Relaxed structures from a DFT study of atomic O adsorbed on fluorinated wurtzite ZnO(10-10), with 11.9 F per nm²

They can include metastable forms and reference structures, such as a clean host or a free molecule. Learned potentials proposed many of the starting structures, and made any amorphous part.

A slab (F32O49Zn64), relaxed in r2SCAN+rVV10 with the first 72 atoms held:
145
Lattice="12.9027 0 0 0 10.3924 0 0 0 30" pbc="T T F"
F 0.228 5.084 5
F 6.679 5.086 5.002
F 0.231 10.291 5
F 6.679 10.28 5.001
F 3.348 4.795 5.56
F 9.8 4.792 5.567
F 3.35 9.99 5.565
F 9.803 9.985 5.575
Zn 5.143 0.086 6.165
Zn 11.598 0.092 6.163
Zn 5.142 5.278 6.165
Zn 11.596 5.282 6.166
Zn 1.609 5.006 6.352
Zn 8.059 5.004 6.354
Zn 1.609 10.204 6.354
Zn 8.057 10.197 6.355
O 4.894 1.881 6.752
O 11.345 1.885 6.753
O 4.891 7.072 6.755
O 11.343 7.074 6.755
F 1.657 1.815 6.924
F 8.106 1.809 6.923
F 1.655 7.01 6.924
F 8.105 7.008 6.924
Zn 6.365 2.623 7.646
Zn 12.816 2.628 7.646
O 0.067 4.546 7.565
O 6.515 4.541 7.564
Zn 6.362 7.818 7.645
Zn 12.815 7.821 7.645
O 0.065 9.74 7.562
O 6.511 9.736 7.564
Zn 3.394 2.386 7.68
Zn 9.843 2.387 7.68
Zn 3.392 7.582 7.68
Zn 9.842 7.583 7.68
F 2.96 4.326 7.984
F 9.396 4.321 7.989
F 2.952 9.521 7.987
F 9.393 9.515 7.994
Zn 0.012 5.168 9.414
Zn 6.463 5.165 9.413
Zn 0.011 10.362 9.412
Zn 6.462 10.361 9.413
O 0.015 1.943 9.505
O 6.466 1.941 9.506
O 0.015 7.141 9.506
O 6.466 7.138 9.506
O 3.229 1.921 9.574
O 9.68 1.92 9.573
O 3.228 7.118 9.574
O 9.68 7.115 9.574
Zn 3.212 5.186 9.766
Zn 9.664 5.185 9.766
Zn 3.213 10.382 9.767
Zn 9.664 10.382 9.767
Zn 1.595 2.583 10.441
Zn 4.875 2.57 10.447
Zn 8.046 2.583 10.441
Zn 11.327 2.569 10.447
Zn 1.595 7.781 10.441
Zn 4.876 7.765 10.447
Zn 8.047 7.78 10.441
Zn 11.326 7.766 10.447
O 1.552 4.545 10.519
O 4.884 4.542 10.481
O 8.002 4.544 10.52
O 11.336 4.541 10.481
O 1.551 9.742 10.519
O 4.884 9.737 10.481
O 8.002 9.741 10.52
O 11.336 9.738 10.481
O 4.883 1.947 12.342
O 1.537 1.958 12.306
O 8.013 1.993 12.325
Zn 4.912 5.187 12.342
O 8.002 7.137 12.298
O 11.354 7.136 12.348
O 1.574 7.154 12.31
O 4.906 7.153 12.328
Zn 11.334 10.391 12.347
Zn 8.002 0.025 12.371
O 11.315 1.975 12.353
Zn 1.587 5.196 12.36
Zn 8.026 5.177 12.38
Zn 11.362 5.158 12.358
Zn 1.56 10.388 12.372
Zn 4.89 10.359 12.35
Zn 3.206 2.602 13.033
Zn 9.669 7.817 13
Zn 9.661 2.604 13.139
Zn 3.235 7.783 13.077
O 3.245 4.537 13.208
O 3.216 9.727 13.205
O 9.665 9.749 13.18
O 0.032 4.492 13.295
O 6.458 4.558 13.344
O 9.702 4.565 13.302
O 6.454 9.737 13.324
O 12.895 9.773 13.331
Zn 0.004 2.521 13.444
Zn 6.452 2.588 13.421
Zn 0.028 7.81 13.403
Zn 6.475 7.765 13.425
F 2.87 1.742 14.803
F 9.28 7.178 14.831
F 9.435 1.653 14.882
F 3.241 6.944 14.867
Zn 3.46 4.967 15.098
Zn 9.703 5.223 15.108
Zn 0.16 5.266 15.074
Zn 9.788 10.027 15.118
Zn 3.324 10.198 15.098
Zn 6.289 0.037 15.172
Zn 6.346 5.232 15.213
O 0.237 7.133 15.201
Zn 12.708 10.35 15.233
O 6.505 1.944 15.251
O 12.892 1.894 15.306
O 6.441 7.153 15.278
F 8.085 4.359 15.838
F 1.749 4.303 15.854
F 8.026 9.701 15.933
O 11.631 4.436 16.018
O 11.289 9.387 15.962
F 1.608 9.694 15.951
O 4.809 9.679 16.032
O 4.899 4.457 16.116
Zn 8.081 2.372 16.436
Zn 1.63 2.328 16.466
O 10.812 5.566 16.61
Zn 1.494 7.702 16.572
Zn 7.845 7.713 16.57
Zn 4.954 7.864 16.593
Zn 11.638 2.615 16.748
Zn 5.169 2.661 16.684
Zn 11.39 7.577 16.67
F 3.385 2.097 17.231
F 9.832 2.322 17.279
F 3.198 7.458 17.338
F 9.512 7.631 17.401
F 6.726 2.434 17.813
F 0.054 7.663 17.831
F 0.294 2.424 17.862
F 6.408 7.716 17.857
